Relaxed structures from a DFT study of S on Pt's site at the intrinsic stacking fault on (111) in Pt (Fm-3m)

They can include metastable forms and reference structures, such as a clean host or a free molecule. Learned potentials proposed many of the starting structures, and made any amorphous part.

A guest at one site (Pt131S), relaxed in r2SCAN:
132
Lattice="8.3613 -4.8274 0 0 9.6548 0 0 0 25.1164" pbc="T T T"
Pt 5.573 -3.215 2.241
Pt 1.394 -0.804 2.239
Pt 4.171 -0.799 2.233
Pt 6.965 -0.805 2.241
Pt 0 1.609 2.239
Pt 2.787 1.609 2.239
Pt 5.576 1.612 2.241
Pt 1.394 4.012 2.233
Pt 4.184 4.023 2.241
Pt 6.977 4.028 2.233
Pt 0.002 6.434 2.241
Pt 2.785 6.434 2.241
Pt 6.966 -4.015 4.517
Pt 5.56 -1.601 4.507
Pt 8.354 -1.611 4.517
Pt 1.394 0.805 4.517
Pt 4.183 0.812 4.517
Pt 6.968 0.805 4.517
Pt 2.795 3.216 4.517
Pt 5.589 3.227 4.507
Pt 1.394 5.615 4.507
Pt 4.181 5.632 4.517
Pt 0.005 8.04 4.517
Pt 2.782 8.04 4.517
Pt 4.182 -2.411 6.789
Pt 6.967 -2.413 6.794
Pt 0 0 6.791
Pt 2.787 0 6.791
Pt 5.573 -0.002 6.789
Pt 1.394 2.413 6.791
Pt 4.181 2.414 6.794
Pt 6.967 2.416 6.789
Pt 0.003 4.827 6.789
Pt 2.784 4.827 6.789
Pt 5.576 4.825 6.789
Pt 1.394 7.24 6.794
Pt 8.299 -3.182 9.075
Pt 4.187 -0.808 9.073
Pt 6.956 -0.791 9.062
Pt 2.85 1.645 9.075
Pt 5.592 1.612 9.062
Pt 8.355 1.592 9.062
Pt 1.394 4.03 9.073
Pt 4.192 4.037 9.062
Pt 6.961 4.019 9.073
Pt 2.793 6.419 9.062
Pt 5.556 6.44 9.062
Pt 1.394 8.778 9.075
S 1.394 0.805 10.619
Pt 5.579 -1.612 11.369
Pt 8.36 -1.599 11.394
Pt 4.19 0.801 11.394
Pt 6.968 0.805 11.363
Pt 2.788 3.229 11.394
Pt 5.57 3.216 11.369
Pt 8.353 3.212 11.394
Pt 1.394 5.637 11.369
Pt 4.181 5.632 11.363
Pt 6.958 5.628 11.394
Pt 2.796 8.039 11.394
Pt 5.572 -3.214 13.701
Pt 1.394 -0.804 13.663
Pt 4.159 -0.792 13.696
Pt 6.963 -0.805 13.701
Pt 0.001 1.609 13.663
Pt 2.786 1.609 13.663
Pt 5.576 1.613 13.701
Pt 1.394 3.998 13.696
Pt 4.185 4.022 13.701
Pt 6.989 4.035 13.696
Pt 0.003 6.433 13.701
Pt 2.784 6.433 13.701
Pt 6.969 -4.023 15.993
Pt 2.786 -1.608 15.993
Pt 5.572 -1.608 15.99
Pt 1.394 0.805 15.952
Pt 4.179 0.805 15.993
Pt 6.968 0.805 15.999
Pt 0.001 3.217 15.993
Pt 2.787 3.217 15.993
Pt 5.577 3.22 15.99
Pt 1.394 5.629 15.99
Pt 4.181 5.632 15.999
Pt 0.001 8.047 15.993
Pt 0.004 0.002 18.249
Pt 2.783 0.002 18.249
Pt 1.394 2.409 18.249
Pt 4.183 -2.413 18.261
Pt 6.969 -2.414 18.257
Pt 5.574 -0.002 18.261
Pt 4.18 2.413 18.257
Pt 6.966 2.415 18.261
Pt 0.002 4.829 18.261
Pt 2.785 4.829 18.261
Pt 5.574 4.825 18.261
Pt 1.394 7.242 18.257
Pt 5.575 -3.218 20.529
Pt 1.394 -0.803 20.525
Pt 4.18 -0.804 20.529
Pt 6.968 -0.805 20.529
Pt 0.001 1.608 20.525
Pt 2.786 1.608 20.525
Pt 5.573 1.61 20.529
Pt 1.394 4.022 20.529
Pt 4.181 4.022 20.529
Pt 6.968 4.023 20.529
Pt 0.001 6.437 20.529
Pt 2.786 6.437 20.529
Pt 6.967 -4.022 22.802
Pt 2.787 -1.61 22.802
Pt 5.573 -1.609 22.806
Pt 1.394 0.805 22.805
Pt 4.181 0.805 22.802
Pt 6.968 0.805 22.806
Pt -0.001 3.218 22.802
Pt 2.788 3.218 22.802
Pt 5.575 3.219 22.806
Pt 1.394 5.631 22.806
Pt 4.181 5.632 22.806
Pt 0 8.045 22.802
Pt 6.967 -2.413 25.08
Pt 0 0 25.075
Pt 2.787 0 25.075
Pt 5.574 0.001 25.081
Pt 8.36 0 25.081
Pt 1.394 2.414 25.075
Pt 4.181 2.414 25.08
Pt 6.969 2.413 25.081
Pt 2.788 4.827 25.081
Pt 5.574 4.828 25.081
Pt 1.394 7.241 25.08
Pt 4.18 7.241 25.081

A guest at one site (Pt131S), relaxed in r2SCAN:
132
Lattice="8.3613 -4.8274 0 0 9.6548 0 0 0 25.1164" pbc="T T T"
Pt 5.574 -3.218 2.24
Pt 8.358 -3.211 2.239
Pt 4.176 -0.811 2.239
Pt 6.954 -0.797 2.23
Pt 2.787 1.609 2.237
Pt 5.577 1.616 2.239
Pt 1.386 4.022 2.239
Pt 4.188 4.022 2.239
Pt 6.981 4.03 2.23
Pt 0 6.437 2.24
Pt 2.787 6.421 2.23
Pt 1.398 8.844 2.239
Pt 5.577 -1.608 4.517
Pt 8.359 -1.608 4.522
Pt 1.392 0.804 4.512
Pt 4.182 0.804 4.512
Pt 6.968 0.802 4.517
Pt 2.787 3.22 4.512
Pt 5.576 3.22 4.522
Pt 8.359 3.22 4.517
Pt 1.396 5.634 4.517
Pt 4.178 5.634 4.517
Pt 6.968 5.629 4.517
Pt 2.787 8.043 4.522
Pt 6.954 -2.414 6.798
Pt 2.787 -0.068 6.796
Pt 5.585 -0.006 6.803
Pt 8.355 0.012 6.798
Pt 1.335 2.448 6.796
Pt 4.239 2.448 6.796
Pt 6.982 2.413 6.798
Pt 2.787 4.839 6.803
Pt 5.581 4.84 6.798
Pt 8.351 4.821 6.803
Pt 1.386 7.229 6.798
Pt 4.188 7.229 6.798
S 2.787 1.609 8.336
Pt 5.574 -3.218 9.065
Pt 8.359 -3.228 9.092
Pt 4.19 -0.801 9.092
Pt 6.978 -0.811 9.07
Pt 5.576 1.599 9.092
Pt 1.401 4.029 9.092
Pt 4.173 4.029 9.092
Pt 6.957 4.017 9.07
Pt 0 6.437 9.065
Pt 2.787 6.449 9.07
Pt 1.384 8.853 9.092
Pt 1.399 0.807 11.348
Pt 4.176 0.807 11.348
Pt 2.787 3.213 11.348
Pt 2.787 -1.58 11.367
Pt 5.579 -1.608 11.367
Pt 6.969 0.8 11.367
Pt 0.025 3.204 11.367
Pt 5.549 3.204 11.367
Pt 8.356 3.22 11.367
Pt 1.397 5.635 11.367
Pt 4.177 5.635 11.367
Pt 6.967 5.627 11.367
Pt 5.574 -3.218 13.694
Pt 8.358 -3.211 13.699
Pt 4.176 -0.811 13.699
Pt 6.958 -0.799 13.689
Pt 2.787 1.609 13.663
Pt 5.577 1.616 13.699
Pt 1.386 4.022 13.699
Pt 4.188 4.022 13.699
Pt 6.978 4.029 13.689
Pt 0 6.437 13.694
Pt 2.787 6.425 13.689
Pt 1.398 8.844 13.699
Pt 6.972 -4.02 15.991
Pt 5.57 -1.607 15.991
Pt 8.355 -1.606 15.994
Pt 1.399 0.807 15.984
Pt 4.176 0.807 15.984
Pt 6.964 0.808 15.991
Pt 2.787 3.212 15.984
Pt 5.58 3.222 15.994
Pt 1.393 5.627 15.991
Pt 4.181 5.627 15.991
Pt 0.005 8.048 15.991
Pt 2.787 8.038 15.994
Pt 6.967 -2.412 18.256
Pt 0.001 0.001 18.256
Pt 2.787 0.001 18.254
Pt 5.573 0.001 18.256
Pt 8.36 0 18.256
Pt 1.394 2.413 18.254
Pt 4.18 2.413 18.254
Pt 6.969 2.415 18.256
Pt 2.787 4.826 18.256
Pt 5.576 4.828 18.256
Pt 1.394 7.24 18.256
Pt 4.18 7.24 18.256
Pt 5.574 -3.218 20.526
Pt 1.394 -0.805 20.526
Pt 4.181 -0.805 20.526
Pt 6.968 -0.805 20.528
Pt 0 1.609 20.526
Pt 2.787 1.609 20.528
Pt 5.574 1.609 20.526
Pt 1.393 4.023 20.526
Pt 4.181 4.023 20.526
Pt 6.968 4.023 20.528
Pt 0 6.437 20.526
Pt 2.787 6.437 20.528
Pt 6.967 -4.022 22.803
Pt 2.787 -1.61 22.803
Pt 5.574 -1.61 22.803
Pt 1.394 0.805 22.8
Pt 4.18 0.805 22.8
Pt 6.968 0.805 22.803
Pt 0 3.218 22.803
Pt 2.787 3.218 22.8
Pt 5.575 3.218 22.803
Pt 1.393 5.632 22.803
Pt 4.181 5.632 22.803
Pt 0 8.045 22.803
Pt 6.966 -2.411 25.079
Pt 0.008 0.005 25.073
Pt 2.787 -0.001 25.078
Pt 5.566 0.005 25.073
Pt 8.358 0.001 25.079
Pt 1.393 2.414 25.078
Pt 4.181 2.414 25.078
Pt 6.97 2.416 25.079
Pt 2.787 4.818 25.073
Pt 5.577 4.828 25.079
Pt 1.395 7.238 25.079
Pt 4.18 7.238 25.079

A guest at one site (Pt131S), relaxed in r2SCAN:
132
Lattice="8.3613 -4.8274 0 0 9.6548 0 0 0 25.1164" pbc="T T T"
Pt 5.564 -3.213 2.216
Pt 1.39 -0.803 2.249
Pt 4.179 -0.803 2.228
Pt 6.968 -0.807 2.228
Pt 0 1.605 2.249
Pt 2.797 1.615 2.216
Pt 5.576 1.61 2.228
Pt 1.394 4.021 2.228
Pt 4.182 4.024 2.228
Pt 6.971 4.025 2.249
Pt 0 6.425 2.216
Pt 2.785 6.437 2.228
Pt 6.99 -4.036 4.534
Pt 2.778 -1.604 4.505
Pt 5.583 -1.617 4.499
Pt 1.371 0.792 4.534
Pt 4.17 0.801 4.499
Pt 6.97 0.816 4.499
Pt 0 3.208 4.505
Pt 2.779 3.21 4.499
Pt 5.583 3.223 4.505
Pt 1.391 5.643 4.499
Pt 4.192 5.629 4.499
Pt 0 8.071 4.534
Pt 4.177 -2.412 6.765
Pt 6.964 -2.42 6.758
Pt 2.783 0.006 6.758
Pt 5.574 0 6.762
Pt 1.397 2.408 6.758
Pt 4.184 2.416 6.765
Pt 6.975 2.414 6.758
Pt 0 4.823 6.765
Pt 2.787 4.827 6.762
Pt 5.578 4.833 6.758
Pt 1.387 7.241 6.758
S 0 0 7.572
Pt 5.567 -3.214 9.042
Pt 4.204 -0.809 9.039
Pt 6.96 -0.782 9.039
Pt 2.794 1.613 9.042
Pt 5.558 1.591 9.039
Pt 1.401 4.046 9.039
Pt 4.157 4.018 9.039
Pt 0 6.428 9.042
Pt 2.803 6.418 9.039
Pt 1.468 -0.848 9.07
Pt 0 1.696 9.07
Pt 6.893 3.98 9.07
Pt 6.97 -4.024 11.365
Pt 2.809 -1.622 11.352
Pt 5.586 -1.612 11.352
Pt 1.391 0.803 11.365
Pt 4.172 0.796 11.352
Pt 6.965 0.816 11.352
Pt 0 3.243 11.352
Pt 2.775 3.215 11.352
Pt 5.552 3.206 11.352
Pt 1.397 5.644 11.352
Pt 4.189 5.623 11.352
Pt 0 8.048 11.365
Pt 5.571 -3.217 13.686
Pt 1.396 -0.806 13.685
Pt 4.183 -0.802 13.688
Pt 6.964 -0.804 13.688
Pt 0 1.612 13.685
Pt 2.79 1.611 13.686
Pt 5.575 1.606 13.688
Pt 1.397 4.024 13.688
Pt 4.178 4.026 13.688
Pt 6.966 4.022 13.685
Pt 0 6.433 13.686
Pt 2.786 6.433 13.688
Pt 6.967 -4.022 15.982
Pt 2.785 -1.608 15.984
Pt 5.572 -1.61 15.986
Pt 1.394 0.805 15.982
Pt 4.181 0.807 15.986
Pt 6.969 0.803 15.986
Pt 0 3.216 15.984
Pt 2.789 3.218 15.986
Pt 5.576 3.219 15.984
Pt 1.392 5.63 15.986
Pt 4.18 5.634 15.986
Pt 0 8.045 15.982
Pt 4.18 -2.413 18.25
Pt 6.968 -2.415 18.25
Pt 2.786 0 18.25
Pt 5.574 0 18.248
Pt 1.393 2.412 18.25
Pt 4.181 2.414 18.25
Pt 6.969 2.415 18.25
Pt 0 4.827 18.25
Pt 2.787 4.827 18.248
Pt 5.576 4.827 18.25
Pt 1.393 7.242 18.25
Pt 0 0 18.251
Pt 5.575 -3.219 20.52
Pt 1.394 -0.805 20.525
Pt 4.181 -0.805 20.518
Pt 6.968 -0.804 20.518
Pt 0 1.61 20.525
Pt 2.787 1.609 20.52
Pt 5.573 1.609 20.518
Pt 1.393 4.023 20.518
Pt 4.18 4.022 20.518
Pt 6.967 4.023 20.525
Pt 0 6.437 20.52
Pt 2.788 6.437 20.518
Pt 6.969 -4.024 22.8
Pt 2.789 -1.61 22.798
Pt 5.577 -1.61 22.792
Pt 1.392 0.804 22.8
Pt 4.179 0.802 22.792
Pt 6.967 0.807 22.792
Pt 0 3.221 22.798
Pt 2.784 3.218 22.792
Pt 5.572 3.217 22.798
Pt 1.395 5.635 22.792
Pt 4.183 5.63 22.792
Pt 0 8.047 22.8
Pt 4.177 -2.412 25.063
Pt 6.969 -2.416 25.073
Pt 0 0 25.087
Pt 2.785 0 25.073
Pt 5.574 0 25.066
Pt 1.392 2.411 25.073
Pt 4.184 2.416 25.063
Pt 6.969 2.416 25.073
Pt 0 4.824 25.063
Pt 2.787 4.827 25.066
Pt 5.577 4.828 25.073
Pt 1.392 7.243 25.073

A guest at one site (Pt131S), relaxed in r2SCAN:
132
Lattice="8.3613 -4.8274 0 0 9.6548 0 0 0 25.1164" pbc="T T T"
Pt 5.574 -3.218 2.22
Pt 1.401 -0.809 2.205
Pt 4.173 -0.809 2.205
Pt 6.961 -0.8 2.219
Pt 0 1.617 2.205
Pt 5.574 1.617 2.205
Pt 1.386 4.019 2.205
Pt 4.188 4.019 2.205
Pt 6.975 4.027 2.219
Pt 0 6.437 2.22
Pt 2.787 6.428 2.219
S 2.787 1.609 2.985
Pt 5.583 -1.624 4.505
Pt 8.351 -1.603 4.501
Pt 1.329 0.767 4.512
Pt 4.246 0.767 4.512
Pt 6.985 0.804 4.505
Pt 5.585 3.224 4.501
Pt 8.352 3.204 4.505
Pt 2.787 3.293 4.512
Pt 1.386 5.647 4.505
Pt 4.189 5.647 4.505
Pt 6.95 5.631 4.505
Pt 2.787 8.033 4.501
Pt 6.968 -2.411 6.788
Pt 2.787 -0.002 6.794
Pt 5.577 -0.001 6.784
Pt 8.359 -0.002 6.788
Pt 1.392 2.415 6.794
Pt 4.182 2.415 6.794
Pt 6.967 2.416 6.788
Pt 2.787 4.83 6.784
Pt 5.576 4.826 6.788
Pt 8.359 4.826 6.784
Pt 1.396 7.24 6.788
Pt 4.178 7.24 6.788
Pt 5.574 -3.218 9.053
Pt 8.359 -3.226 9.057
Pt 4.189 -0.803 9.057
Pt 6.982 -0.813 9.064
Pt 2.787 1.609 9.06
Pt 5.577 1.601 9.057
Pt 1.399 4.029 9.057
Pt 4.175 4.029 9.057
Pt 6.953 4.015 9.064
Pt 0 6.437 9.053
Pt 2.787 6.453 9.064
Pt 1.385 8.852 9.057
Pt 2.787 -1.596 11.361
Pt 5.58 -1.61 11.353
Pt 1.392 0.804 11.358
Pt 4.182 0.804 11.358
Pt 6.971 0.8 11.353
Pt 0.011 3.212 11.361
Pt 2.787 3.22 11.358
Pt 5.563 3.212 11.361
Pt 8.356 3.218 11.353
Pt 1.396 5.637 11.353
Pt 4.178 5.637 11.353
Pt 6.964 5.627 11.353
Pt 5.574 -3.218 13.679
Pt 1.395 -0.806 13.687
Pt 4.179 -0.806 13.687
Pt 6.965 -0.803 13.682
Pt -0.001 1.611 13.687
Pt 2.787 1.609 13.688
Pt 5.575 1.611 13.687
Pt 1.392 4.022 13.687
Pt 4.182 4.022 13.687
Pt 6.971 4.025 13.682
Pt 0 6.437 13.679
Pt 2.787 6.433 13.682
Pt 6.967 -4.023 15.979
Pt 2.787 -1.609 15.981
Pt 5.575 -1.609 15.979
Pt 1.393 0.804 15.987
Pt 4.181 0.804 15.987
Pt 6.968 0.804 15.979
Pt 0 3.218 15.981
Pt 2.787 3.219 15.987
Pt 5.574 3.218 15.981
Pt 1.394 5.632 15.979
Pt 4.18 5.632 15.979
Pt -0.001 8.046 15.979
Pt 4.182 -2.411 18.242
Pt 6.97 -2.416 18.242
Pt 5.577 -0.001 18.249
Pt 6.966 2.411 18.242
Pt 0.003 4.827 18.242
Pt 2.787 4.83 18.249
Pt 5.571 4.827 18.242
Pt 8.359 4.826 18.249
Pt 1.392 7.244 18.242
Pt 2.787 0.002 18.251
Pt 1.395 2.413 18.251
Pt 4.179 2.413 18.251
Pt 5.574 -3.218 20.513
Pt 1.394 -0.802 20.519
Pt 4.18 -0.802 20.519
Pt 6.965 -0.803 20.509
Pt 0.002 1.609 20.519
Pt 2.787 1.609 20.532
Pt 5.572 1.609 20.519
Pt 1.395 4.021 20.519
Pt 4.179 4.021 20.519
Pt 6.971 4.024 20.509
Pt 0 6.437 20.513
Pt 2.787 6.433 20.509
Pt 6.969 -4.022 22.792
Pt 5.572 -1.608 22.792
Pt 8.352 -1.604 22.779
Pt 1.396 0.806 22.81
Pt 4.178 0.806 22.81
Pt 6.966 0.806 22.792
Pt 2.787 3.215 22.81
Pt 5.584 3.224 22.779
Pt 1.393 5.63 22.792
Pt 4.181 5.63 22.792
Pt 0.002 8.046 22.792
Pt 2.787 8.035 22.779
Pt 4.178 -2.404 25.062
Pt 6.977 -2.417 25.062
Pt 0.009 0.005 25.068
Pt 2.787 0.024 25.093
Pt 5.565 0.005 25.068
Pt 1.414 2.402 25.093
Pt 4.16 2.402 25.093
Pt 6.958 2.411 25.062
Pt 0.007 4.821 25.062
Pt 2.787 4.817 25.068
Pt 5.567 4.821 25.062
Pt 1.396 7.251 25.062

A guest at one site (Pt131S), relaxed in r2SCAN:
132
Lattice="8.3613 -4.8274 0 0 9.6548 0 0 0 25.1164" pbc="T T T"
Pt 5.578 -3.221 2.233
Pt 1.391 -0.803 2.232
Pt 4.179 -0.803 2.238
Pt 6.968 -0.807 2.238
Pt 0 1.606 2.232
Pt 2.783 1.607 2.233
Pt 5.576 1.61 2.238
Pt 1.394 4.021 2.238
Pt 4.182 4.024 2.238
Pt 6.97 4.024 2.232
Pt 0 6.441 2.233
Pt 2.785 6.437 2.238
Pt 6.968 -4.023 4.511
Pt 2.792 -1.612 4.518
Pt 5.574 -1.61 4.516
Pt 1.393 0.804 4.511
Pt 4.18 0.805 4.516
Pt 6.968 0.805 4.516
Pt 0 3.224 4.518
Pt 2.787 3.218 4.516
Pt 5.569 3.216 4.518
Pt 1.393 5.632 4.516
Pt 4.181 5.633 4.516
Pt 0 8.046 4.511
Pt 4.185 -2.416 6.793
Pt 6.969 -2.413 6.787
Pt 0 0 6.784
Pt 2.787 -0.001 6.787
Pt 5.574 0 6.79
Pt 1.392 2.414 6.787
Pt 4.176 2.411 6.793
Pt 6.967 2.415 6.787
Pt 0 4.832 6.793
Pt 2.787 4.827 6.79
Pt 5.575 4.826 6.787
Pt 1.395 7.242 6.787
Pt 5.576 -3.219 9.056
Pt 1.393 -0.804 9.054
Pt 4.18 -0.805 9.056
Pt 6.968 -0.805 9.056
Pt 0 1.609 9.054
Pt 2.785 1.608 9.056
Pt 5.574 1.61 9.056
Pt 1.393 4.023 9.056
Pt 4.181 4.023 9.056
Pt 6.968 4.023 9.054
Pt 0 6.439 9.056
Pt 2.787 6.437 9.056
Pt 6.968 -4.023 11.355
Pt 2.789 -1.61 11.355
Pt 5.576 -1.609 11.355
Pt 1.393 0.804 11.355
Pt 4.18 0.803 11.355
Pt 6.967 0.806 11.355
Pt 0 3.221 11.355
Pt 2.785 3.218 11.355
Pt 5.572 3.217 11.355
Pt 1.394 5.633 11.355
Pt 4.181 5.63 11.355
Pt 0 8.046 11.355
Pt 5.572 -3.217 13.685
Pt 1.393 -0.804 13.685
Pt 4.18 -0.803 13.685
Pt 6.967 -0.806 13.685
Pt 0 1.609 13.685
Pt 2.789 1.61 13.685
Pt 5.576 1.609 13.685
Pt 1.394 4.021 13.685
Pt 4.181 4.024 13.685
Pt 6.968 4.023 13.685
Pt 0 6.434 13.685
Pt 2.785 6.436 13.685
Pt 6.968 -4.023 15.985
Pt 2.785 -1.608 15.984
Pt 5.574 -1.61 15.984
Pt 1.393 0.804 15.985
Pt 4.18 0.805 15.984
Pt 6.968 0.805 15.984
Pt 0 3.216 15.984
Pt 2.787 3.218 15.984
Pt 5.576 3.219 15.984
Pt 1.393 5.632 15.984
Pt 4.181 5.632 15.984
Pt 0 8.046 15.985
Pt 4.176 -2.411 18.247
Pt 4.185 2.416 18.247
Pt 0 4.822 18.247
Pt 6.967 -2.415 18.253
Pt 0 0 18.256
Pt 2.787 0.001 18.253
Pt 5.574 0 18.25
Pt 1.395 2.413 18.253
Pt 6.969 2.413 18.253
Pt 2.787 4.827 18.25
Pt 5.575 4.829 18.253
Pt 1.392 7.241 18.253
Pt 5.569 -3.216 20.522
Pt 1.393 -0.804 20.529
Pt 4.18 -0.805 20.524
Pt 6.968 -0.805 20.524
Pt 0 1.609 20.529
Pt 2.792 1.612 20.522
Pt 5.574 1.61 20.524
Pt 1.393 4.023 20.524
Pt 4.181 4.022 20.524
Pt 6.968 4.023 20.529
Pt 0 6.431 20.522
Pt 2.787 6.437 20.524
Pt 6.97 -4.024 22.808
Pt 2.783 -1.607 22.806
Pt 5.576 -1.61 22.802
Pt 1.391 0.803 22.808
Pt 4.179 0.803 22.802
Pt 6.968 0.807 22.802
Pt 0 3.214 22.806
Pt 2.785 3.217 22.802
Pt 5.578 3.221 22.806
Pt 1.394 5.634 22.802
Pt 4.182 5.631 22.802
Pt 0 8.049 22.808
Pt 4.181 -2.414 25.078
Pt 6.971 -2.419 25.078
S 0 0 25.078
Pt 2.781 0 25.078
Pt 5.574 0 25.078
Pt 1.391 2.409 25.078
Pt 4.181 2.414 25.078
Pt 6.971 2.419 25.078
Pt 0 4.827 25.078
Pt 2.787 4.827 25.078
Pt 5.58 4.827 25.078
Pt 1.391 7.246 25.078

A guest at one site (Pt131S), relaxed in r2SCAN:
132
Lattice="8.3613 -4.8274 0 0 9.6548 0 0 0 25.1164" pbc="T T T"
Pt 5.595 -3.227 2.221
Pt 1.417 -0.813 2.225
Pt 4.201 -0.814 2.224
Pt 6.988 -0.815 2.222
Pt 0.022 1.6 2.221
Pt 2.809 1.603 2.223
Pt 5.594 1.599 2.219
Pt 1.416 4.014 2.223
Pt 4.202 4.016 2.221
Pt 6.989 4.012 2.225
Pt 0.022 6.428 2.223
Pt 2.81 6.428 2.226
Pt 7.024 -4.043 4.484
Pt 2.836 -1.634 4.502
Pt 5.62 -1.634 4.49
Pt 1.452 0.783 4.493
Pt 4.233 0.78 4.489
Pt 7.02 0.779 4.487
Pt 0.053 3.195 4.491
Pt 2.843 3.199 4.493
Pt 5.635 3.196 4.485
Pt 1.448 5.603 4.493
Pt 4.234 5.61 4.496
Pt 0.06 8.02 4.493
Pt 4.305 2.374 6.747
Pt 4.275 -2.46 6.777
Pt 7.059 -2.469 6.752
Pt 5.677 -0.055 6.762
Pt 0.107 -0.05 6.757
Pt 2.896 -0.037 6.775
Pt 1.508 2.367 6.765
Pt 7.08 2.357 6.759
Pt 0.106 4.765 6.76
Pt 2.894 4.784 6.777
Pt 5.68 4.778 6.76
Pt 1.5 7.195 6.781
Pt 0.251 1.502 9.026
Pt 5.824 1.453 9.046
Pt 7.216 3.88 9.04
Pt 0.24 6.258 9.026
Pt 7.212 -0.969 9.052
Pt 1.636 -0.881 9.074
Pt 4.422 -0.934 9.068
Pt 3.05 1.499 9.069
Pt 1.662 3.881 9.067
Pt 4.436 3.88 9.066
Pt 3.033 6.311 9.084
Pt 5.818 6.29 9.053
Pt 7.675 -4.377 11.34
Pt 6.228 -2.004 11.378
Pt 3.453 -1.942 11.416
S 1.669 -0.23 11.38
Pt 4.825 0.445 11.378
Pt 7.605 0.379 11.378
Pt 0.69 2.834 11.379
Pt 3.432 2.803 11.379
Pt 6.194 2.834 11.358
Pt 2.08 5.208 11.4
Pt 4.853 5.26 11.379
Pt 0.565 7.483 11.38
Pt 8.061 -3.034 13.69
Pt 1.139 -0.594 13.686
Pt 3.894 -0.602 13.729
Pt 6.634 -0.636 13.704
Pt 2.492 1.821 13.689
Pt 5.25 1.809 13.69
Pt 8.02 1.766 13.732
Pt 1.066 4.2 13.711
Pt 3.863 4.211 13.692
Pt 6.67 4.211 13.674
Pt 2.474 6.619 13.717
Pt 5.259 6.614 13.704
Pt 6.813 -3.925 15.98
Pt 2.623 -1.502 16
Pt 5.413 -1.518 16.005
Pt 8.195 -1.508 15.996
Pt 1.239 0.92 15.983
Pt 4.016 0.919 15.992
Pt 6.793 0.904 15.997
Pt 2.624 3.345 16.011
Pt 5.415 3.328 15.98
Pt 8.201 3.327 15.977
Pt 1.221 5.74 15.999
Pt 4.018 5.738 15.997
Pt 8.247 -4.758 18.256
Pt 4.068 -2.337 18.273
Pt 6.856 -2.347 18.268
Pt 2.673 0.079 18.265
Pt 5.46 0.073 18.266
Pt 8.246 0.071 18.27
Pt 1.279 2.486 18.269
Pt 4.068 2.492 18.265
Pt 6.848 2.485 18.265
Pt 2.67 4.908 18.272
Pt 5.461 4.901 18.261
Pt 1.274 7.319 18.264
Pt 5.489 -3.166 20.536
Pt 8.276 -3.167 20.534
Pt 4.094 -0.751 20.536
Pt 6.881 -0.753 20.535
Pt 1.308 -0.75 20.533
Pt 2.703 1.664 20.534
Pt 5.488 1.663 20.534
Pt 8.275 1.663 20.534
Pt 1.308 4.075 20.538
Pt 4.096 4.077 20.536
Pt 6.882 4.077 20.532
Pt 2.699 6.488 20.532
Pt 6.917 -3.991 22.803
Pt 2.734 -1.579 22.802
Pt 5.523 -1.577 22.803
Pt 8.31 -1.577 22.805
Pt 1.343 0.836 22.803
Pt 4.13 0.836 22.801
Pt 6.917 0.837 22.802
Pt 2.736 3.25 22.805
Pt 5.523 3.251 22.803
Pt 8.309 3.251 22.802
Pt 1.341 5.664 22.804
Pt 4.128 5.665 22.804
Pt 8.347 -4.819 25.072
Pt 4.167 -2.403 25.071
Pt 6.953 -2.403 25.071
Pt 2.772 0.011 25.071
Pt 5.56 0.011 25.069
Pt 8.347 0.011 25.072
Pt 1.379 2.424 25.073
Pt 4.166 2.424 25.069
Pt 6.954 2.423 25.07
Pt 2.773 4.839 25.071
Pt 5.561 4.837 25.07
Pt 1.381 7.251 25.072
